Relaxed structures: P-3m1 MgBe2N2(0001) on Pbcm CaNb2O4(010)

4 cells of MgBe2N2(0001) on 1 of CaNb2O4(010), with [1-100] along [100]; the film is strained by −0.7% and −0.8% in the plane and +0.4% along its normal. The learned potential PET-MAD placed the film on the substrate, for up to three pairs of terminations. DFT then relaxed up to 6 Å on each side of the interface, with the rest of the substrate held and the rest of the film rigid, and the same atoms of each slab alone.

The interface (32 Be, 8 Ca, 16 Mg, 32 N, 16 Nb and 32 O atoms), relaxed in r2SCAN+rVV10:
136
Lattice="5.0485 0 0 0 5.8308 0 0 0 57.6" pbc="T T F"
Ca 0.886 4.374 6.835
O 0.046 0.006 8.196
O 0.048 2.904 8.195
O 2.581 4.37 8.18
O 2.55 1.453 8.264
Nb 1.738 0.007 9.515
Nb 4.227 1.455 9.484
Nb 1.739 2.902 9.514
Nb 4.24 4.37 9.476
O 2.591 1.455 10.807
O 0.025 2.923 10.826
O 2.572 4.371 10.785
O 0.023 5.822 10.827
Ca 0.966 1.458 12.413
Ca 4.082 4.373 12.499
O 5.01 0.027 14.092
O 5.01 2.888 14.092
O 2.487 4.373 14.117
O 2.457 1.458 14.16
Nb 3.311 0 15.426
Nb 3.311 2.915 15.426
Nb 0.804 4.373 15.381
Nb 0.804 1.458 15.47
O 2.487 1.458 16.735
O 2.457 4.373 16.692
O 5.01 2.942 16.759
O 5.01 5.804 16.759
Ca 4.082 1.458 18.353
Ca 0.966 4.373 18.439
O 0.039 0.027 20.032
O 0.039 2.888 20.032
O 2.592 1.458 20.1
O 2.561 4.373 20.057
Nb 4.245 4.373 21.321
Nb 1.738 0 21.366
Nb 4.245 1.458 21.41
Nb 1.738 2.915 21.366
O 2.592 4.373 22.632
O 2.561 1.458 22.675
O 0.039 2.942 22.699
O 0.039 5.804 22.699
Ca 0.966 1.458 24.293
Ca 4.082 4.373 24.379
O 5.012 0.016 25.963
O 2.456 1.465 26.018
O 5.013 2.911 25.964
O 2.467 4.38 25.992
Nb 0.797 1.464 27.314
Nb 3.301 2.934 27.286
Nb 0.809 4.38 27.309
Nb 3.301 5.825 27.286
O 2.452 1.465 28.612
O 5 2.94 28.597
O 2.482 4.38 28.559
O 4.999 5.821 28.598
Ca 4.154 1.466 29.901
Be 2.429 4.399 31.882
Be 2.366 1.485 31.985
Be 4.978 3.003 32.015
Be 4.979 5.796 32.02
N 3.275 0.036 32.285
N 0.717 1.484 32.315
N 3.274 2.932 32.286
N 0.759 4.399 32.407
Mg 1.596 0.012 33.794
Mg 4.107 1.485 33.765
Mg 1.595 2.957 33.793
Mg 4.095 4.399 33.798
N 4.949 0.028 35.191
N 2.426 1.485 35.183
N 4.949 2.942 35.191
N 2.43 4.4 35.192
Be 3.272 0.031 35.672
Be 0.74 1.485 35.665
Be 3.272 2.939 35.672
Be 0.741 4.4 35.67
Be 4.951 0.027 36.972
Be 2.426 1.485 36.972
Be 4.951 2.943 36.972
Be 2.426 4.4 36.972
N 3.268 0.028 37.45
N 0.744 1.485 37.45
N 3.268 2.943 37.45
N 0.744 4.401 37.45
Mg 1.585 0.028 38.851
Mg 4.109 1.485 38.851
Mg 1.585 2.943 38.851
Mg 4.109 4.401 38.851
N 4.95 0.027 40.252
N 2.425 1.485 40.252
N 4.95 2.943 40.252
N 2.425 4.4 40.252
Be 3.267 0.028 40.73
Be 0.743 1.485 40.73
Be 3.267 2.943 40.73
Be 0.743 4.401 40.73
Be 4.951 0.027 42.043
Be 2.426 1.485 42.043
Be 4.951 2.943 42.043
Be 2.426 4.4 42.043
N 3.268 0.028 42.522
N 0.744 1.485 42.522
N 3.268 2.943 42.522
N 0.744 4.401 42.522
Mg 1.585 0.028 43.923
Mg 4.109 1.485 43.923
Mg 1.585 2.943 43.923
Mg 4.109 4.401 43.923
N 4.95 0.027 45.323
N 2.425 1.485 45.323
N 4.95 2.943 45.323
N 2.425 4.4 45.323
Be 3.267 0.028 45.801
Be 0.743 1.485 45.801
Be 3.267 2.943 45.801
Be 0.743 4.401 45.801
Be 4.949 0.028 47.101
Be 2.424 1.486 47.101
Be 4.949 2.944 47.101
Be 2.424 4.402 47.101
N 3.265 0.028 47.573
N 0.741 1.486 47.573
N 3.265 2.944 47.573
N 0.741 4.401 47.573
Mg 1.581 0.028 48.976
Mg 4.105 1.486 48.976
Mg 1.581 2.943 48.976
Mg 4.105 4.401 48.976
N 4.947 0.026 50.423
N 2.423 1.484 50.423
N 4.947 2.941 50.423
N 2.423 4.399 50.423
Be 3.265 0.027 50.772
Be 0.741 1.484 50.772
Be 3.265 2.942 50.772
Be 0.741 4.4 50.772

The strained slab of P-3m1 MgBe2N2(0001) alone (32 Be, 16 Mg and 32 N atoms), relaxed in r2SCAN+rVV10:
80
Lattice="5.0485 0 0 0 5.8308 0 0 0 32" pbc="T T F"
Be 4.943 0.036 6.601
Be 2.419 1.493 6.6
Be 4.943 2.951 6.601
Be 2.42 4.409 6.6
N 3.26 0.036 6.949
N 0.736 1.494 6.949
N 3.26 2.951 6.949
N 0.737 4.409 6.949
Mg 1.578 0.036 8.4
Mg 4.102 1.494 8.4
Mg 1.578 2.951 8.4
Mg 4.102 4.409 8.4
N 4.944 0.036 9.805
N 2.419 1.494 9.805
N 4.944 2.952 9.805
N 2.42 4.409 9.805
Be 3.261 0.036 10.282
Be 0.737 1.494 10.282
Be 3.261 2.952 10.282
Be 0.737 4.409 10.282
Be 4.944 0.036 11.585
Be 2.419 1.494 11.585
Be 4.944 2.952 11.585
Be 2.419 4.409 11.585
N 3.261 0.037 12.063
N 0.737 1.494 12.063
N 3.261 2.952 12.063
N 0.737 4.41 12.063
Mg 1.578 0.036 13.464
Mg 4.102 1.494 13.464
Mg 1.578 2.952 13.464
Mg 4.102 4.41 13.464
N 4.943 0.036 14.865
N 2.418 1.494 14.865
N 4.943 2.952 14.865
N 2.418 4.409 14.865
Be 3.26 0.037 15.343
Be 0.736 1.494 15.343
Be 3.26 2.952 15.343
Be 0.736 4.41 15.343
Be 4.944 0.036 16.657
Be 2.419 1.494 16.657
Be 4.944 2.952 16.657
Be 2.419 4.409 16.657
N 3.261 0.037 17.135
N 0.737 1.494 17.135
N 3.261 2.952 17.135
N 0.737 4.41 17.135
Mg 1.578 0.036 18.536
Mg 4.102 1.494 18.536
Mg 1.578 2.952 18.536
Mg 4.102 4.41 18.536
N 4.943 0.036 19.937
N 2.418 1.494 19.937
N 4.943 2.952 19.937
N 2.418 4.409 19.937
Be 3.26 0.037 20.415
Be 0.736 1.494 20.415
Be 3.26 2.952 20.415
Be 0.736 4.41 20.415
Be 4.941 0.037 21.714
Be 2.417 1.495 21.714
Be 4.941 2.953 21.714
Be 2.417 4.41 21.714
N 3.258 0.037 22.187
N 0.734 1.495 22.187
N 3.258 2.953 22.187
N 0.734 4.41 22.187
Mg 1.573 0.037 23.589
Mg 4.098 1.495 23.589
Mg 1.573 2.952 23.589
Mg 4.098 4.41 23.589
N 4.94 0.035 25.036
N 2.416 1.493 25.036
N 4.94 2.95 25.036
N 2.416 4.408 25.036
Be 3.258 0.036 25.386
Be 0.734 1.494 25.386
Be 3.258 2.951 25.386
Be 0.734 4.409 25.386

The interface (32 Be, 8 Ca, 16 Mg, 32 N, 16 Nb and 32 O atoms), relaxed in r2SCAN+rVV10:
136
Lattice="5.0485 0 0 0 5.8308 0 0 0 57.6" pbc="T T F"
Ca 4.236 1.464 6.671
O 0.015 0.055 8.184
O 2.597 1.456 8.178
O 0.018 2.857 8.187
O 2.575 4.369 8.176
Nb 1.731 2.927 9.435
Nb 4.239 4.371 9.401
Nb 1.731 5.815 9.434
Nb 4.232 1.456 9.559
O 2.583 4.372 10.708
O 2.532 1.456 10.761
O 0.043 2.955 10.802
O 0.044 5.791 10.801
Ca 0.966 1.458 12.378
Ca 4.082 4.373 12.464
O 5.01 0.027 14.058
O 2.457 1.458 14.125
O 5.01 2.888 14.058
O 2.487 4.373 14.082
Nb 0.804 4.373 15.347
Nb 3.311 0 15.391
Nb 0.804 1.458 15.436
Nb 3.311 2.915 15.391
O 2.487 1.458 16.7
O 5.01 2.942 16.725
O 2.457 4.373 16.657
O 5.01 5.804 16.725
Ca 4.082 1.458 18.318
Ca 0.966 4.373 18.404
O 0.039 0.027 19.998
O 0.039 2.888 19.998
O 2.561 4.373 20.022
O 2.592 1.458 20.065
Nb 1.738 0 21.331
Nb 1.738 2.915 21.331
Nb 4.245 4.373 21.287
Nb 4.245 1.458 21.375
O 2.561 1.458 22.64
O 2.592 4.373 22.597
O 0.039 2.942 22.664
O 0.039 5.804 22.664
Ca 0.966 1.458 24.258
Ca 4.082 4.373 24.344
O 5.004 0.041 25.909
O 5.003 2.873 25.909
O 2.514 4.372 25.946
O 2.452 1.457 26.001
Nb 0.813 4.373 27.15
Nb 3.312 0.015 27.274
Nb 0.805 1.457 27.31
Nb 3.312 2.899 27.274
O 2.48 1.457 28.55
O 5.022 2.97 28.532
O 2.446 4.372 28.535
O 5.022 5.775 28.532
Ca 0.809 4.373 29.97
Be 4.134 1.462 32.133
Be 1.635 0.054 32.243
Be 1.635 2.871 32.244
Be 4.091 4.378 32.217
N 4.984 2.929 32.511
N 2.432 4.378 32.537
N 4.984 5.827 32.512
N 2.464 1.462 32.628
Mg 3.303 0.018 34.023
Mg 0.761 1.462 34.026
Mg 3.303 2.907 34.023
Mg 0.77 4.378 34
N 1.612 0.003 35.416
N 4.141 1.462 35.417
N 1.612 2.922 35.416
N 4.138 4.378 35.408
Be 4.983 0.002 35.9
Be 2.452 1.463 35.899
Be 4.983 2.923 35.9
Be 2.452 4.378 35.894
Be 1.613 0.005 37.199
Be 4.138 1.462 37.199
Be 1.613 2.92 37.199
Be 4.138 4.378 37.199
N 4.98 0.005 37.677
N 2.455 1.463 37.677
N 4.98 2.921 37.677
N 2.455 4.378 37.677
Mg 3.297 0.005 39.078
Mg 0.772 1.463 39.078
Mg 3.297 2.92 39.078
Mg 0.772 4.378 39.078
N 1.613 0.005 40.479
N 4.137 1.462 40.479
N 1.613 2.92 40.479
N 4.137 4.378 40.479
Be 4.979 0.005 40.957
Be 2.455 1.463 40.957
Be 4.979 2.921 40.957
Be 2.455 4.378 40.957
Be 1.613 0.005 42.27
Be 4.138 1.462 42.27
Be 1.613 2.92 42.27
Be 4.138 4.378 42.27
N 4.98 0.005 42.748
N 2.455 1.463 42.748
N 4.98 2.921 42.748
N 2.455 4.378 42.748
Mg 3.297 0.005 44.15
Mg 0.772 1.463 44.15
Mg 3.297 2.92 44.15
Mg 0.772 4.378 44.15
N 1.613 0.005 45.55
N 4.137 1.462 45.55
N 1.613 2.92 45.55
N 4.137 4.378 45.55
Be 4.979 0.005 46.028
Be 2.455 1.463 46.028
Be 4.979 2.921 46.028
Be 2.455 4.378 46.028
Be 1.611 0.006 47.328
Be 4.136 1.464 47.328
Be 1.611 2.921 47.328
Be 4.136 4.379 47.328
N 4.976 0.006 47.8
N 2.452 1.463 47.8
N 4.976 2.921 47.8
N 2.452 4.379 47.8
Mg 3.292 0.005 49.203
Mg 0.768 1.463 49.203
Mg 3.292 2.921 49.203
Mg 0.768 4.379 49.203
N 1.61 0.004 50.65
N 4.135 1.461 50.65
N 1.61 2.919 50.65
N 4.135 4.377 50.65
Be 4.976 0.004 50.999
Be 2.452 1.462 50.999
Be 4.976 2.92 50.999
Be 2.452 4.377 50.999
